Relaxed structures from a DFT study of interstitial H in amorphous In-Ga-Zn oxide (In:Ga:Zn = 1:4:1)

They can include metastable forms and reference structures, such as a clean host or a free molecule. Learned potentials proposed many of the starting structures, and made any amorphous part.

A periodic cell (Ga48HIn12O102Zn12, charge -1), relaxed in r2SCAN:
175
Lattice="13.0809 0 0 0 13.0809 0 0 0 13.0809" pbc="T T T"
O 4.428 8.388 0.073
Ga 1.304 10.928 0.188
O 2.139 12.57 0.36
O 9.026 1.885 0.518
O 9.353 8.489 0.585
O 1.452 7.116 0.726
O 0.293 1.748 1.075
O 3.38 3.716 1.053
Ga 4.938 4.692 1.093
O 4.641 11.279 1.153
O 7.931 12.779 1.202
O 9.305 5.138 1.285
O 6.484 3.847 1.424
O 11.918 8.442 1.367
Zn 6.541 11.419 1.376
In 6.811 1.716 1.536
O 12.531 5.736 1.526
Ga 11.347 12.112 1.485
O 0.036 11.751 1.625
Ga 4.967 7.942 1.736
O 1.898 9.934 1.685
Ga 1.347 0.298 1.806
O 6.787 8.222 1.784
Ga 10.973 4.96 2.062
Ga 10.294 9.021 2.093
Ga 9.817 1.941 2.221
O 4.563 6.177 2.172
Ga 0.354 7.342 2.194
O 3.02 1.18 2.353
Ga 3.503 10.577 2.405
O 10.38 10.81 2.355
O 10.583 0.348 2.509
Ga 2.804 2.98 2.619
O 11.166 3.151 2.568
Zn 7.859 4.505 2.551
Ga 12.816 2.38 2.791
Zn 8.928 12.063 2.774
O 8.293 2.502 3.031
Zn 0.472 10.275 3.029
O 1.111 3.526 3.133
O 4.295 9.017 3.11
O 5.936 0.846 3.216
O 7.225 10.768 3.244
Ga 7.428 8.917 3.329
O 0.388 0.759 3.387
O 1.772 6.395 3.546
O 9.222 8.516 3.492
O 3.155 11.857 3.622
Ga 4.216 0.266 3.655
Ga 3.512 5.777 3.667
O 0.149 8.413 3.694
O 10.737 5.655 3.799
O 3.734 3.929 3.933
O 7.734 5.685 4.012
Zn 9.268 6.819 4.36
Zn 7.311 1.602 4.551
Zn 0.825 4.634 4.628
O 8.522 12.667 4.587
O 0.06 11.184 4.697
O 6.338 3.268 5.035
O 6.62 8.59 4.971
Ga 7.1 11.495 4.986
Ga 0.105 13.005 4.972
O 4.393 6.55 5.085
Ga 1.124 7.568 5.061
O 3.877 1.295 5.184
O 12.275 3.477 5.186
In 4.486 8.691 5.186
Ga 10.908 4.674 5.347
O 5.51 12.233 5.325
O 11.538 0.617 5.537
Ga 4.594 2.957 5.529
Ga 7.408 4.681 5.479
O 2.487 8.645 5.733
Ga 9.774 0.3 5.759
O 1.005 5.936 5.967
O 8.64 1.695 6.065
O 9.192 4.326 6.1
O 1.097 0.831 6.243
O 8.989 7.409 6.241
Ga 0.213 10.268 6.278
O 7.856 10.543 6.438
Ga 7.664 8.68 6.519
Ga 4.762 0.247 6.583
O 3.712 4.122 6.725
Ga 4.59 5.751 6.721
O 11.472 5.859 6.661
O 0.171 8.471 6.702
In 12.567 2.158 6.86
O 6.429 5.443 6.858
O 4.725 9.752 7.002
O 1.514 11.211 7.15
O 5.252 1.885 7.267
Ga 9.193 2.902 7.35
O 11.848 10.594 7.395
O 9.766 12.552 7.423
Ga 10.178 6.807 7.543
Ga 0.116 5.626 7.592
Zn 2.083 8.171 7.643
Ga 3.282 10.751 7.569
O 3.566 12.547 7.699
O 0.552 3.809 7.799
Ga 8.196 11.699 7.895
Ga 1.606 13.018 7.879
O 4.07 6.913 8.013
O 10.816 2.468 8.067
O 6.977 8.123 8.141
O 6.827 12.85 8.101
Ga 11.406 12.118 8.184
O 12.623 0.446 8.287
In 2.533 3.377 8.289
Zn 12.124 8.925 8.386
Ga 6.598 1.549 8.463
O 7.832 2.948 8.544
In 7.365 6.119 8.573
O 1.579 6.546 8.625
O 10.296 8.342 8.573
O 9.354 5.661 8.74
O 2.063 1.499 8.889
In 5.04 8.713 8.905
O 2.84 9.556 8.962
O 12.216 6.37 9.082
O 8.617 10.663 9.327
Ga 3.226 6.282 9.707
O 0.33 8.979 9.821
O 1.587 12.186 9.818
In 11.404 1.352 9.861
O 3.255 4.425 9.91
Ga 9.392 9.076 9.968
O 11.082 12.256 9.99
O 6.144 1.89 10.244
O 6.554 5.217 10.17
Ga 0.512 7.152 10.184
H 11.284 3.671 10.286
In 10.831 5.343 10.289
O 5.406 10.148 10.302
Ga 1.526 10.362 10.326
Zn 7.3 3.448 10.424
O 4.667 7.289 10.475
Ga 1.698 0.815 10.596
In 7.248 10.764 10.901
O 0.014 1.554 11.127
O 2.078 6.78 11.146
O 7.993 8.705 11.075
O 9.869 1.417 11.241
O 10.748 9.563 11.169
Ga 11.458 11.255 11.448
Ga 5.995 0.57 11.492
Ga 5.752 6.233 11.471
O 7.655 12.746 11.48
O 4.674 12.408 11.597
O 8.615 4.073 11.708
O 9.868 6.532 11.669
O 12.52 6.652 11.714
O 2.794 1.692 11.768
In 3.108 3.72 11.944
O 2.465 9.971 11.937
O 0.096 10.876 11.874
In 4.568 10.387 12.249
Ga 9.893 2.907 12.291
O 1.07 4.16 12.368
O 4.684 5.069 12.386
In 11.106 8.006 12.529
Ga 9.014 0.169 12.637
Ga 13.036 2.681 12.602
Zn 2.655 7.984 12.555
Ga 8.641 5.64 12.701
O 7.087 6.66 12.711
O 10.583 12.187 12.849
O 11.454 3.583 12.878
O 6.803 10.188 12.91
Zn 3.781 0.419 13.04
Ga 0.488 5.776 12.981
Ga 7.624 8.505 13.011
O 5.519 1.41 13.074

A periodic cell (Ga48HIn12O102Zn12, charge -1), relaxed in HSE06:
175
Lattice="13.0809 0 0 0 13.0809 0 0 0 13.0809" pbc="T T T"
O 4.411 8.382 0.08
Ga 1.321 10.951 0.182
O 2.16 12.584 0.373
O 9.036 1.87 0.501
O 9.348 8.488 0.586
O 1.438 7.105 0.744
O 0.306 1.758 1.05
O 3.37 3.704 1.059
Ga 4.921 4.681 1.102
O 4.657 11.248 1.137
O 7.936 12.774 1.199
O 9.297 5.136 1.306
O 6.459 3.832 1.446
O 11.897 8.427 1.373
Zn 6.555 11.402 1.36
In 6.804 1.707 1.535
O 12.507 5.736 1.538
Ga 11.355 12.112 1.477
O 0.043 11.763 1.607
Ga 4.961 7.933 1.736
O 1.909 9.96 1.679
Ga 1.351 0.316 1.798
O 6.778 8.213 1.782
Ga 10.955 4.965 2.097
Ga 10.283 9.024 2.091
Ga 9.817 1.938 2.201
O 4.552 6.169 2.176
Ga 0.328 7.342 2.194
O 10.39 10.809 2.342
O 2.996 1.192 2.394
Ga 3.522 10.576 2.398
O 10.586 0.349 2.486
Ga 2.79 2.99 2.635
O 11.164 3.149 2.559
Zn 7.843 4.493 2.562
Ga 12.816 2.384 2.749
Zn 8.939 12.062 2.767
O 8.291 2.486 3.009
Zn 0.485 10.283 3.022
O 1.094 3.523 3.143
O 4.294 9.008 3.109
O 5.93 0.86 3.212
O 7.231 10.762 3.242
Ga 7.415 8.915 3.323
O 0.363 0.765 3.363
O 9.207 8.511 3.479
O 1.77 6.38 3.566
O 3.21 11.846 3.626
Ga 4.216 0.283 3.656
Ga 3.51 5.775 3.68
O 0.163 8.414 3.686
O 10.728 5.65 3.83
O 3.721 3.93 3.948
O 7.741 5.666 4.034
Zn 9.256 6.827 4.367
Zn 7.309 1.615 4.546
Zn 0.797 4.632 4.641
O 8.547 12.645 4.584
O 0.075 11.203 4.684
O 6.337 3.276 5.049
O 6.609 8.598 4.966
Ga 7.119 11.492 4.981
Ga 0.096 13.024 4.956
O 4.393 6.546 5.096
Ga 1.126 7.565 5.056
O 3.89 1.296 5.194
O 12.254 3.495 5.23
In 4.478 8.681 5.18
O 5.554 12.255 5.34
Ga 10.895 4.689 5.39
O 11.538 0.618 5.541
Ga 4.598 2.955 5.545
Ga 7.407 4.68 5.505
O 2.491 8.63 5.724
Ga 9.781 0.289 5.752
O 8.653 1.687 6.049
O 0.969 5.947 5.975
O 9.185 4.319 6.131
O 1.083 0.839 6.234
O 8.98 7.438 6.245
Ga 0.226 10.287 6.259
O 7.856 10.541 6.442
Ga 7.64 8.687 6.518
Ga 4.775 0.248 6.581
O 3.723 4.114 6.748
Ga 4.587 5.749 6.731
O 11.451 5.881 6.695
O 0.18 8.496 6.688
In 12.566 2.16 6.867
O 6.424 5.442 6.876
O 4.709 9.736 6.994
O 1.532 11.223 7.127
O 5.282 1.873 7.264
Ga 9.195 2.873 7.351
O 11.869 10.616 7.377
O 9.773 12.541 7.415
Ga 10.157 6.843 7.548
Ga 0.107 5.634 7.608
Zn 2.081 8.174 7.636
Ga 3.287 10.755 7.562
O 3.575 12.547 7.686
O 0.549 3.817 7.8
Ga 8.207 11.693 7.896
Ga 1.625 13.026 7.852
O 4.057 6.908 8.018
O 10.818 2.455 8.075
O 6.945 8.12 8.129
O 6.848 12.838 8.129
Ga 11.417 12.13 8.17
O 12.625 0.456 8.284
In 2.515 3.4 8.297
Zn 12.149 8.951 8.366
Ga 6.605 1.531 8.476
O 7.849 2.915 8.552
In 7.339 6.137 8.586
O 1.568 6.561 8.63
O 10.328 8.36 8.586
O 9.325 5.726 8.758
O 2.074 1.511 8.856
In 5.02 8.708 8.902
O 2.842 9.569 8.954
O 12.224 6.35 9.116
O 8.619 10.66 9.331
Ga 3.212 6.29 9.713
O 0.339 8.996 9.818
O 1.6 12.2 9.8
In 11.402 1.337 9.856
O 3.224 4.434 9.921
Ga 9.425 9.1 9.975
O 11.105 12.246 9.979
O 6.553 5.209 10.167
Ga 0.507 7.17 10.195
O 6.16 1.869 10.252
H 11.193 3.678 10.295
In 10.803 5.358 10.272
O 5.418 10.11 10.313
Ga 1.534 10.378 10.324
Zn 7.3 3.442 10.416
O 4.678 7.266 10.463
Ga 1.694 0.835 10.557
In 7.25 10.739 10.896
O 0.019 1.578 11.094
O 2.076 6.807 11.142
O 8.031 8.706 11.074
O 9.876 1.4 11.229
O 10.768 9.566 11.192
Ga 11.476 11.26 11.446
Ga 6.022 0.544 11.49
Ga 5.745 6.21 11.472
O 7.669 12.71 11.487
O 4.702 12.383 11.581
O 2.792 1.705 11.731
O 8.592 4.054 11.735
O 9.886 6.501 11.704
O 12.529 6.689 11.737
In 3.091 3.726 11.95
O 2.472 9.986 11.933
O 0.12 10.91 11.864
In 4.574 10.369 12.247
Ga 9.891 2.894 12.268
O 1.065 4.172 12.377
O 4.68 5.05 12.393
In 11.092 8 12.539
Ga 9.021 0.155 12.639
Ga 13.034 2.686 12.578
Zn 2.632 7.993 12.575
Ga 8.641 5.621 12.716
O 7.093 6.653 12.693
O 10.595 12.185 12.842
O 11.45 3.559 12.856
O 6.806 10.165 12.896
Zn 3.784 0.415 12.973
Ga 0.464 5.779 12.995
Ga 7.629 8.491 13
O 5.54 1.376 13.069

A periodic cell (Ga48HIn12O102Zn12, charge -1), relaxed in r2SCAN:
175
Lattice="13.0809 0 0 0 13.0809 0 0 0 13.0809" pbc="T T T"
Zn 3.706 0.47 0.006
O 5.475 1.413 0.018
O 11.163 2.86 0.248
O 4.376 8.428 0.151
O 8.794 1.861 0.325
Ga 1.226 11.018 0.275
O 9.308 8.551 0.635
O 2.093 12.645 0.647
O 1.436 7.159 0.835
H 0.347 2.048 1.025
O 3.308 3.781 1.119
Ga 4.918 4.7 1.137
O 7.915 12.717 1.132
O 4.657 11.288 1.199
O 9.369 5.105 1.352
Zn 6.567 11.37 1.376
Ga 11.266 12.066 1.401
In 6.902 1.736 1.458
O 6.469 3.872 1.476
O 12.528 5.696 1.545
O 11.842 8.407 1.485
O 12.916 11.404 1.542
O 1.913 9.972 1.747
Ga 10.035 2.116 1.828
Ga 4.958 7.943 1.785
O 6.774 8.206 1.823
Ga 11.013 4.933 2.228
O 4.538 6.191 2.219
Ga 10.23 9.084 2.16
O 10.611 0.445 2.278
Ga 0.282 7.29 2.274
Ga 3.528 10.527 2.408
O 10.269 10.871 2.399
Ga 2.01 13.077 2.414
O 3.378 1.271 2.473
Ga 12.981 2.323 2.527
Zn 7.899 4.471 2.599
Ga 2.918 3.015 2.737
Zn 8.933 12.271 2.728
O 11.332 3.159 2.775
O 8.501 2.546 2.862
Zn 0.322 10.172 2.994
O 6.201 0.856 3.236
O 4.316 9.036 3.183
O 0.498 0.645 3.254
O 1.203 3.37 3.291
O 7.169 10.764 3.255
Ga 7.394 8.928 3.369
O 3.162 12.008 3.499
O 1.75 6.326 3.621
O 9.185 8.547 3.56
Ga 3.52 5.791 3.736
Ga 4.544 0.282 3.795
O 0.129 8.36 3.772
O 10.775 5.72 3.899
O 3.843 3.97 4.017
O 7.758 5.706 4.029
Zn 7.547 1.755 4.444
Zn 9.269 6.854 4.408
O 8.58 12.677 4.586
Zn 0.84 4.597 4.699
O 0.147 11.201 4.672
Ga 7.139 11.536 4.949
Ga 0.124 13.034 4.934
O 6.604 8.575 5.017
O 6.437 3.286 5.083
Ga 1.132 7.54 5.131
O 4.009 1.303 5.248
O 4.391 6.575 5.151
In 4.49 8.698 5.264
O 5.488 12.233 5.261
O 12.313 3.583 5.362
O 11.586 0.637 5.505
Ga 7.436 4.749 5.524
Ga 10.934 4.738 5.451
Ga 4.704 2.966 5.631
Ga 9.828 0.328 5.739
O 2.486 8.656 5.767
O 8.751 1.767 6.022
O 1.052 5.926 6.059
O 1.133 0.846 6.211
O 9.207 4.415 6.181
O 8.973 7.446 6.3
Ga 0.279 10.295 6.258
O 7.835 10.576 6.429
Ga 7.639 8.713 6.556
Ga 4.896 0.239 6.675
O 11.505 5.952 6.739
O 0.195 8.507 6.744
O 3.76 4.131 6.787
Ga 4.596 5.773 6.782
In 12.617 2.186 6.894
O 6.441 5.482 6.902
O 4.733 9.774 7.065
O 1.567 11.243 7.15
O 5.273 1.934 7.336
O 11.88 10.643 7.335
Ga 9.222 2.938 7.365
O 9.773 12.589 7.411
Ga 10.176 6.857 7.583
Ga 0.143 5.615 7.669
Zn 2.072 8.216 7.695
Ga 3.307 10.783 7.664
O 3.628 12.573 7.732
O 0.601 3.814 7.891
Ga 8.204 11.726 7.875
O 6.804 12.898 7.932
Ga 1.646 13.05 7.864
O 10.846 2.542 8.079
O 4.078 6.909 8.094
Ga 11.438 12.159 8.143
O 6.964 8.16 8.187
O 12.644 0.489 8.273
In 2.583 3.388 8.345
Zn 12.16 9.018 8.387
Ga 6.635 1.573 8.498
O 7.872 2.949 8.58
In 7.36 6.162 8.624
O 10.365 8.362 8.632
O 1.583 6.617 8.713
O 9.353 5.71 8.797
O 2.076 1.512 8.903
In 5.011 8.702 8.962
O 2.83 9.574 9.021
O 12.256 6.269 9.197
O 8.591 10.671 9.307
In 11.373 1.394 9.846
Ga 3.184 6.302 9.802
O 1.625 12.209 9.795
O 0.316 9.015 9.865
O 11.105 12.243 9.932
O 3.199 4.446 10.005
Ga 9.428 9.123 9.99
O 6.467 5.226 10.158
O 6.132 1.868 10.262
In 10.778 5.4 10.338
Ga 0.482 7.192 10.252
O 5.355 10.177 10.321
Zn 7.218 3.468 10.445
Ga 1.493 10.42 10.394
Ga 1.679 0.822 10.606
O 4.614 7.313 10.573
O 11.349 3.499 10.868
In 7.224 10.698 10.901
O 9.696 1.269 11.079
O 8.024 8.685 11.076
O 13.065 1.433 11.187
O 10.77 9.578 11.207
O 2.017 6.767 11.276
Ga 11.473 11.289 11.414
O 7.513 12.678 11.447
Ga 5.894 0.551 11.517
Ga 5.715 6.212 11.514
O 4.524 12.433 11.633
O 8.585 4.122 11.663
O 2.768 1.706 11.783
O 9.863 6.519 11.798
O 12.492 6.748 11.796
O 0.14 11.024 11.828
Ga 9.808 2.815 12.049
In 3.005 3.73 12.03
O 2.424 10.023 12.016
Ga 12.658 2.908 12.223
In 4.531 10.413 12.285
O 0.904 4.181 12.383
O 4.648 5.047 12.427
Ga 8.927 0.128 12.539
In 11.055 8.044 12.618
Zn 2.596 8.059 12.642
O 7.078 6.635 12.736
Ga 8.637 5.594 12.794
O 10.499 12.143 12.77
O 6.745 10.13 12.902
Ga 0.519 5.867 12.996
Ga 7.6 8.478 13.035

A periodic cell (Ga48HIn12O102Zn12, charge -1), relaxed in HSE06:
175
Lattice="13.0809 0 0 0 13.0809 0 0 0 13.0809" pbc="T T T"
O 5.494 1.382 0.019
O 11.166 2.845 0.238
O 4.354 8.43 0.162
O 8.798 1.845 0.327
Ga 1.231 11.044 0.274
O 9.298 8.54 0.625
O 2.102 12.661 0.657
O 1.412 7.163 0.849
H 0.358 2.037 1.019
O 3.303 3.777 1.124
Ga 4.909 4.692 1.142
O 7.917 12.709 1.13
O 4.667 11.266 1.184
O 9.364 5.104 1.358
Zn 6.576 11.354 1.363
Ga 11.266 12.06 1.394
In 6.905 1.731 1.456
O 6.45 3.857 1.491
O 12.499 5.71 1.55
O 11.81 8.405 1.473
O 12.909 11.393 1.527
O 1.921 10.002 1.746
Ga 10.039 2.106 1.823
Ga 4.947 7.938 1.785
O 6.761 8.201 1.818
Ga 10.205 9.085 2.148
Ga 11 4.929 2.245
O 4.537 6.184 2.224
Ga 0.22 7.322 2.245
O 10.616 0.439 2.269
Ga 2.037 0.013 2.421
Ga 3.542 10.53 2.403
O 10.263 10.866 2.38
O 3.387 1.29 2.502
Ga 12.988 2.321 2.517
Zn 7.889 4.467 2.599
Ga 2.914 3.027 2.749
Zn 8.939 12.271 2.723
O 8.504 2.542 2.848
O 11.336 3.154 2.758
Zn 0.343 10.191 2.998
O 6.21 0.863 3.232
O 4.315 9.035 3.184
O 0.514 0.646 3.25
O 1.198 3.367 3.291
O 7.166 10.755 3.255
Ga 7.378 8.922 3.364
O 9.168 8.537 3.542
O 3.192 12.017 3.484
O 1.773 6.305 3.654
Ga 4.558 0.295 3.802
Ga 3.536 5.784 3.755
O 0.143 8.359 3.755
O 10.766 5.709 3.917
O 3.842 3.967 4.034
O 7.764 5.689 4.045
Zn 7.55 1.772 4.438
Zn 9.262 6.856 4.412
O 8.597 12.652 4.585
Zn 0.828 4.604 4.699
O 0.156 11.214 4.672
Ga 7.149 11.529 4.943
Ga 0.125 13.046 4.928
O 6.594 8.578 5.013
O 6.438 3.29 5.101
Ga 1.146 7.53 5.11
O 4.406 6.568 5.168
O 4.023 1.3 5.26
In 4.485 8.685 5.259
O 5.512 12.247 5.262
O 12.301 3.589 5.381
O 11.588 0.633 5.505
Ga 7.437 4.748 5.542
Ga 10.928 4.745 5.476
Ga 9.834 0.315 5.731
Ga 4.712 2.959 5.652
O 2.491 8.639 5.757
O 8.764 1.756 6.007
O 1.013 5.941 6.066
O 1.121 0.851 6.215
O 9.204 4.403 6.197
O 8.967 7.465 6.303
Ga 0.288 10.311 6.254
O 7.828 10.57 6.428
Ga 7.619 8.713 6.554
Ga 4.912 0.234 6.676
O 0.203 8.53 6.734
O 3.774 4.12 6.816
Ga 4.6 5.766 6.798
O 11.484 5.957 6.767
In 12.614 2.189 6.899
O 6.444 5.477 6.92
O 4.718 9.754 7.058
O 1.587 11.256 7.128
O 5.301 1.919 7.333
O 11.903 10.668 7.337
Ga 9.222 2.914 7.358
O 9.777 12.574 7.399
Ga 10.16 6.882 7.588
Ga 0.133 5.624 7.681
Zn 2.061 8.216 7.686
Ga 3.311 10.782 7.657
O 3.641 12.568 7.725
Ga 1.671 13.057 7.849
O 0.597 3.823 7.889
Ga 8.211 11.717 7.87
O 6.816 12.886 7.942
O 10.844 2.533 8.079
O 4.067 6.899 8.103
Ga 11.444 12.177 8.139
O 6.936 8.151 8.178
O 12.636 0.509 8.277
In 2.564 3.41 8.356
Zn 12.173 9.034 8.373
Ga 6.643 1.553 8.509
O 7.887 2.915 8.583
In 7.345 6.175 8.634
O 10.38 8.377 8.636
O 1.572 6.627 8.721
O 9.334 5.754 8.812
O 2.091 1.523 8.882
In 4.991 8.694 8.96
O 2.828 9.582 9.011
O 12.26 6.263 9.222
O 8.582 10.67 9.307
In 11.365 1.397 9.844
Ga 3.169 6.307 9.812
O 1.63 12.224 9.781
O 0.321 9.032 9.863
O 11.113 12.247 9.927
O 3.167 4.452 10.019
Ga 9.448 9.147 9.989
O 6.476 5.218 10.156
O 6.152 1.846 10.269
In 10.765 5.402 10.322
Ga 0.478 7.212 10.26
O 5.359 10.142 10.331
Zn 7.227 3.46 10.434
Ga 1.496 10.438 10.394
Ga 1.67 0.842 10.578
O 4.624 7.29 10.564
O 11.328 3.515 10.868
In 7.218 10.679 10.895
O 9.705 1.266 11.082
O 8.054 8.692 11.074
O 13.065 1.469 11.157
O 10.781 9.588 11.216
O 2.012 6.789 11.277
Ga 11.484 11.3 11.411
Ga 5.916 0.53 11.52
Ga 5.71 6.186 11.511
O 7.525 12.648 11.452
O 4.546 12.416 11.625
O 8.573 4.105 11.685
O 2.762 1.718 11.761
O 9.883 6.489 11.812
O 12.5 6.786 11.812
O 0.154 11.059 11.819
In 2.987 3.732 12.04
O 2.422 10.04 12.015
Ga 9.804 2.806 12.053
Ga 12.645 2.926 12.204
In 4.53 10.401 12.283
O 0.891 4.194 12.395
O 4.646 5.028 12.431
Ga 8.932 0.118 12.54
In 11.035 8.044 12.608
O 7.085 6.629 12.715
Zn 2.571 8.074 12.659
Ga 8.64 5.583 12.796
O 10.506 12.144 12.765
O 6.741 10.111 12.888
Zn 3.705 0.466 13.044
Ga 0.498 5.877 13.007
Ga 7.596 8.467 13.023
